Relaxed surfaces of Pt3Cr (Pm-3m)

Miller indices refer to the conventional cell with roughly a = 3.9 Å. A slab's termination, or an adsorbate's site, needn't be the most stable one. Unless it was free, the lattice is the bulk crystal's, which may come from another functional.

A (111) slab (16 Cr and 48 Pt atoms), relaxed in RPBE:
64
Lattice="5.5674 0 0 0 19.3603 0 0 0 21.1529" pbc="T T F"
Cr 0 9.666 7.133
Cr 0 19.346 7.133
Pt 1.367 2.414 7.196
Pt 4.201 2.414 7.196
Pt 0 4.804 7.175
Cr 2.784 4.849 7.173
Pt 1.41 7.271 7.156
Pt 4.158 7.271 7.156
Pt 2.784 9.648 7.18
Pt 1.367 12.094 7.196
Pt 4.201 12.094 7.196
Pt 0 14.484 7.175
Cr 2.784 14.529 7.173
Pt 1.41 16.952 7.156
Pt 4.158 16.952 7.156
Pt 2.784 19.328 7.18
Cr 0 3.252 9.392
Pt 0 8.075 9.447
Cr 2.784 8.056 9.359
Cr 0 12.932 9.392
Cr 2.784 17.736 9.359
Pt 0 17.756 9.447
Pt 1.396 0.818 9.475
Pt 4.171 0.818 9.475
Pt 2.784 3.234 9.463
Pt 1.387 5.664 9.454
Pt 4.18 5.664 9.454
Pt 1.396 10.498 9.475
Pt 4.171 10.498 9.475
Pt 2.784 12.914 9.463
Pt 1.387 15.344 9.454
Pt 4.18 15.344 9.454
Pt 0 1.642 11.706
Pt 1.387 4.053 11.699
Pt 4.18 4.053 11.699
Pt 2.784 6.483 11.69
Pt 1.396 8.899 11.678
Pt 4.171 8.899 11.678
Pt 0 11.322 11.706
Pt 1.387 13.734 11.699
Pt 4.18 13.734 11.699
Pt 2.784 16.164 11.69
Pt 1.396 18.579 11.678
Pt 4.171 18.579 11.678
Cr 2.784 1.661 11.794
Cr 0 6.466 11.761
Cr 2.784 11.341 11.794
Cr 0 16.146 11.761
Cr 0 0.051 14.019
Pt 2.784 0.069 13.973
Pt 1.41 2.446 13.997
Pt 4.158 2.446 13.997
Pt 0 4.913 13.978
Cr 2.784 4.868 13.98
Pt 1.367 7.303 13.957
Pt 4.201 7.303 13.957
Cr 0 9.731 14.019
Pt 2.784 9.749 13.973
Pt 1.41 12.126 13.997
Pt 4.158 12.126 13.997
Cr 2.784 14.549 13.98
Pt 0 14.593 13.978
Pt 1.367 16.984 13.957
Pt 4.201 16.984 13.957

A (111) slab with H added as an adsorbate (16 Cr, 1 H and 48 Pt atoms, net moment 0.2 μB), relaxed in RPBE with the first 32 atoms held:
65
Lattice="5.5674 0 0 0 19.3603 0 0 0 21.1529" pbc="T T F"
Pt 1.367 2.414 5.946
Pt 4.201 2.414 5.946
Pt 0 4.804 5.925
Cr 2.784 4.849 5.923
Pt 1.41 7.271 5.906
Pt 4.158 7.271 5.906
Pt 2.784 9.648 5.93
Cr 0 9.666 5.883
Pt 1.367 12.094 5.946
Pt 4.201 12.094 5.946
Pt 0 14.484 5.925
Cr 2.784 14.529 5.923
Pt 1.41 16.952 5.906
Pt 4.158 16.952 5.906
Cr 0 19.346 5.883
Pt 2.784 19.328 5.93
Cr 0 3.252 8.142
Cr 2.784 8.056 8.109
Cr 0 12.932 8.142
Cr 2.784 17.736 8.109
Pt 1.396 0.818 8.225
Pt 4.171 0.818 8.225
Pt 2.784 3.234 8.213
Pt 1.387 5.664 8.204
Pt 4.18 5.664 8.204
Pt 0 8.075 8.197
Pt 1.396 10.498 8.225
Pt 4.171 10.498 8.225
Pt 2.784 12.914 8.213
Pt 1.387 15.344 8.204
Pt 4.18 15.344 8.204
Pt 0 17.756 8.197
Pt 2.784 6.474 10.443
Pt 1.396 8.896 10.426
Pt 4.171 8.896 10.426
Pt 1.387 13.727 10.447
Pt 4.18 13.727 10.447
Pt 2.784 16.157 10.438
Pt 1.395 18.577 10.427
Pt 4.173 18.577 10.427
Pt 0 1.637 10.491
Cr 2.784 1.66 10.547
Pt 1.387 4.04 10.452
Pt 4.181 4.04 10.452
Cr 0 6.461 10.506
Pt 0 11.318 10.457
Cr 2.784 11.337 10.545
Cr 0 16.14 10.507
Pt 2.784 0.033 12.716
Pt 0 4.939 12.72
Cr 2.784 4.894 12.722
Pt 1.366 7.315 12.71
Pt 4.201 7.315 12.71
Pt 2.784 9.749 12.725
Pt 1.41 12.125 12.749
Pt 4.158 12.125 12.749
Cr 2.784 14.537 12.73
Pt 0 14.587 12.722
Pt 1.367 16.967 12.708
Pt 4.2 16.967 12.708
Cr 0 0.023 12.768
Pt 1.383 2.435 12.802
Pt 4.185 2.435 12.802
Cr 0 9.734 12.769
H 2.784 2.842 13.832

A (111) slab with H added as an adsorbate (16 Cr, 1 H and 48 Pt atoms, net moment 0.1 μB), relaxed in RPBE with the first 32 atoms held:
65
Lattice="5.5674 0 0 0 19.3603 0 0 0 21.1529" pbc="T T F"
Pt 1.367 2.414 5.946
Pt 4.201 2.414 5.946
Pt 0 4.804 5.925
Cr 2.784 4.849 5.923
Pt 1.41 7.271 5.906
Pt 4.158 7.271 5.906
Pt 2.784 9.648 5.93
Cr 0 9.666 5.883
Pt 1.367 12.094 5.946
Pt 4.201 12.094 5.946
Pt 0 14.484 5.925
Cr 2.784 14.529 5.923
Pt 1.41 16.952 5.906
Pt 4.158 16.952 5.906
Cr 0 19.346 5.883
Pt 2.784 19.328 5.93
Cr 0 3.252 8.142
Cr 2.784 8.056 8.109
Cr 0 12.932 8.142
Cr 2.784 17.736 8.109
Pt 1.396 0.818 8.225
Pt 4.171 0.818 8.225
Pt 2.784 3.234 8.213
Pt 1.387 5.664 8.204
Pt 4.18 5.664 8.204
Pt 0 8.075 8.197
Pt 1.396 10.498 8.225
Pt 4.171 10.498 8.225
Pt 2.784 12.914 8.213
Pt 1.387 15.344 8.204
Pt 4.18 15.344 8.204
Pt 0 17.756 8.197
Pt 2.773 6.484 10.443
Pt 1.381 8.885 10.449
Pt 4.161 8.897 10.423
Pt 1.387 13.73 10.447
Pt 4.18 13.732 10.447
Pt 2.785 16.16 10.44
Pt 1.397 18.574 10.428
Pt 4.174 18.577 10.427
Pt 0.001 1.641 10.453
Cr 2.787 1.66 10.54
Pt 1.385 4.049 10.45
Pt 4.184 4.067 10.47
Cr 5.564 6.463 10.518
Cr 2.781 11.339 10.539
Pt 5.566 11.319 10.454
Cr 0.001 16.143 10.512
Pt 2.792 0.052 12.725
Pt 1.418 2.416 12.745
Pt 4.164 2.427 12.747
Cr 2.798 4.845 12.721
Pt 4.193 7.318 12.698
Pt 2.777 9.755 12.723
Pt 1.406 12.128 12.746
Pt 4.153 12.126 12.745
Cr 2.782 14.543 12.728
Pt -0.001 14.591 12.725
Pt 1.37 16.978 12.709
Pt 4.203 16.977 12.709
Cr 0.005 0.038 12.767
Pt 5.555 4.883 12.778
Pt 1.372 7.328 12.762
Cr 5.558 9.746 12.763
H 1.071 5.882 13.785

A (111) slab with H added as an adsorbate (16 Cr, 1 H and 48 Pt atoms), relaxed in RPBE with the first 32 atoms held:
65
Lattice="5.5674 0 0 0 19.3603 0 0 0 21.1529" pbc="T T F"
Pt 1.367 2.414 5.946
Pt 4.201 2.414 5.946
Pt 0 4.804 5.925
Cr 2.784 4.849 5.923
Pt 1.41 7.271 5.906
Pt 4.158 7.271 5.906
Pt 2.784 9.648 5.93
Cr 0 9.666 5.883
Pt 1.367 12.094 5.946
Pt 4.201 12.094 5.946
Pt 0 14.484 5.925
Cr 2.784 14.529 5.923
Pt 1.41 16.952 5.906
Pt 4.158 16.952 5.906
Cr 0 19.346 5.883
Pt 2.784 19.328 5.93
Cr 0 3.252 8.142
Cr 2.784 8.056 8.109
Cr 0 12.932 8.142
Cr 2.784 17.736 8.109
Pt 1.396 0.818 8.225
Pt 4.171 0.818 8.225
Pt 2.784 3.234 8.213
Pt 1.387 5.664 8.204
Pt 4.18 5.664 8.204
Pt 0 8.075 8.197
Pt 1.396 10.498 8.225
Pt 4.171 10.498 8.225
Pt 2.784 12.914 8.213
Pt 1.387 15.344 8.204
Pt 4.18 15.344 8.204
Pt 0 17.756 8.197
Pt 1.388 4.049 10.448
Pt 4.181 4.049 10.448
Pt 2.788 6.482 10.44
Pt 1.401 8.894 10.427
Pt 4.179 8.91 10.434
Pt 4.197 13.727 10.448
Pt 2.78 16.151 10.44
Pt 1.394 18.574 10.427
Pt 4.169 18.576 10.426
Pt 0 1.638 10.457
Cr 2.783 1.658 10.544
Cr 0.003 6.461 10.506
Pt 0.037 11.32 10.482
Cr 2.803 11.338 10.532
Pt 1.41 13.702 10.474
Cr 0.002 16.137 10.507
Pt 2.782 0.067 12.724
Pt 1.408 2.446 12.748
Pt 4.156 2.445 12.748
Cr 2.783 4.863 12.731
Pt 5.567 4.913 12.723
Pt 1.366 7.3 12.709
Pt 4.199 7.296 12.706
Pt 2.785 9.741 12.712
Pt 4.14 12.113 12.728
Cr 2.777 14.555 12.728
Pt 5.56 14.61 12.723
Pt 1.365 16.987 12.707
Pt 4.195 16.988 12.705
Cr 5.565 0.051 12.767
Cr 5.564 9.723 12.77
Pt 1.374 12.145 12.865
H 1.6 12.008 14.415

A (111) slab with CO added as an adsorbate (1 C, 16 Cr, 1 O and 48 Pt atoms, net moment 0.2 μB), relaxed in RPBE with the first 32 atoms held:
66
Lattice="5.5674 0 0 0 19.3603 0 0 0 21.1529" pbc="T T F"
Pt 1.367 2.414 5.946
Pt 4.201 2.414 5.946
Pt 0 4.804 5.925
Cr 2.784 4.849 5.923
Pt 1.41 7.271 5.906
Pt 4.158 7.271 5.906
Pt 2.784 9.648 5.93
Cr 0 9.666 5.883
Pt 1.367 12.094 5.946
Pt 4.201 12.094 5.946
Pt 0 14.484 5.925
Cr 2.784 14.529 5.923
Pt 1.41 16.952 5.906
Pt 4.158 16.952 5.906
Cr 0 19.346 5.883
Pt 2.784 19.328 5.93
Cr 0 3.252 8.142
Cr 2.784 8.056 8.109
Cr 0 12.932 8.142
Cr 2.784 17.736 8.109
Pt 1.396 0.818 8.225
Pt 4.171 0.818 8.225
Pt 2.784 3.234 8.213
Pt 1.387 5.664 8.204
Pt 4.18 5.664 8.204
Pt 0 8.075 8.197
Pt 1.396 10.498 8.225
Pt 4.171 10.498 8.225
Pt 2.784 12.914 8.213
Pt 1.387 15.344 8.204
Pt 4.18 15.344 8.204
Pt 0 17.756 8.197
Pt 1.389 4.051 10.445
Pt 4.179 4.051 10.445
Pt 1.386 13.734 10.444
Pt 4.181 13.734 10.444
Pt 2.784 16.164 10.439
Pt 1.396 18.575 10.426
Pt 4.171 18.575 10.426
Pt 0 1.634 10.453
Cr 2.784 1.657 10.536
Cr 0 6.452 10.504
Pt 2.784 6.484 10.507
Pt 1.391 8.872 10.451
Pt 4.177 8.872 10.451
Pt 0 11.313 10.453
Cr 2.784 11.334 10.533
Cr 0 16.146 10.509
Pt 2.784 0.055 12.722
Pt 1.41 2.418 12.743
Pt 4.157 2.418 12.743
Cr 2.784 4.832 12.709
Pt 0 4.851 12.718
Cr 0 9.817 12.741
Pt 2.784 9.787 12.719
Pt 1.412 12.156 12.747
Pt 4.156 12.156 12.747
Pt 0 14.604 12.724
Cr 2.784 14.562 12.727
Pt 1.367 16.985 12.708
Pt 4.201 16.985 12.708
Cr 0 0.037 12.772
Pt 1.393 7.292 12.85
Pt 4.174 7.292 12.85
C 0 7.423 14.327
O 0 7.501 15.509

A (111) slab with CO added as an adsorbate (1 C, 16 Cr, 1 O and 48 Pt atoms, net moment 0.9 μB), relaxed in RPBE with the first 32 atoms held:
66
Lattice="5.5674 0 0 0 19.3603 0 0 0 21.1529" pbc="T T F"
Pt 1.367 2.414 5.946
Pt 4.201 2.414 5.946
Pt 0 4.804 5.925
Cr 2.784 4.849 5.923
Pt 1.41 7.271 5.906
Pt 4.158 7.271 5.906
Pt 2.784 9.648 5.93
Cr 0 9.666 5.883
Pt 1.367 12.094 5.946
Pt 4.201 12.094 5.946
Pt 0 14.484 5.925
Cr 2.784 14.529 5.923
Pt 1.41 16.952 5.906
Pt 4.158 16.952 5.906
Cr 0 19.346 5.883
Pt 2.784 19.328 5.93
Cr 0 3.252 8.142
Cr 2.784 8.056 8.109
Cr 0 12.932 8.142
Cr 2.784 17.736 8.109
Pt 1.396 0.818 8.225
Pt 4.171 0.818 8.225
Pt 2.784 3.234 8.213
Pt 1.387 5.664 8.204
Pt 4.18 5.664 8.204
Pt 0 8.075 8.197
Pt 1.396 10.498 8.225
Pt 4.171 10.498 8.225
Pt 2.784 12.914 8.213
Pt 1.387 15.344 8.204
Pt 4.18 15.344 8.204
Pt 0 17.756 8.197
Pt 1.388 4.046 10.447
Pt 4.179 4.046 10.447
Pt 2.783 6.485 10.442
Pt 1.395 8.906 10.442
Pt 4.172 8.906 10.442
Pt 1.388 13.725 10.447
Pt 4.18 13.725 10.447
Pt 2.784 16.157 10.441
Pt 1.396 18.575 10.429
Pt 4.172 18.575 10.429
Pt 0 1.636 10.457
Cr 2.783 1.656 10.544
Cr 0 6.459 10.504
Pt 0 11.315 10.468
Cr 2.784 11.338 10.535
Cr 0 16.14 10.511
Pt 2.783 0.061 12.724
Pt 1.409 2.439 12.747
Pt 4.157 2.439 12.747
Pt 0 4.904 12.72
Cr 2.783 4.863 12.728
Pt 1.369 7.291 12.703
Pt 4.198 7.291 12.703
Pt 2.784 9.739 12.718
Pt 1.411 12.119 12.742
Pt 4.157 12.119 12.742
Cr 2.784 14.537 12.73
Pt 0 14.588 12.722
Pt 1.367 16.977 12.708
Pt 4.2 16.976 12.708
Cr 0 0.042 12.77
Cr 0.001 9.711 12.761
C 0.01 9.712 14.708
O 0.011 9.724 15.861
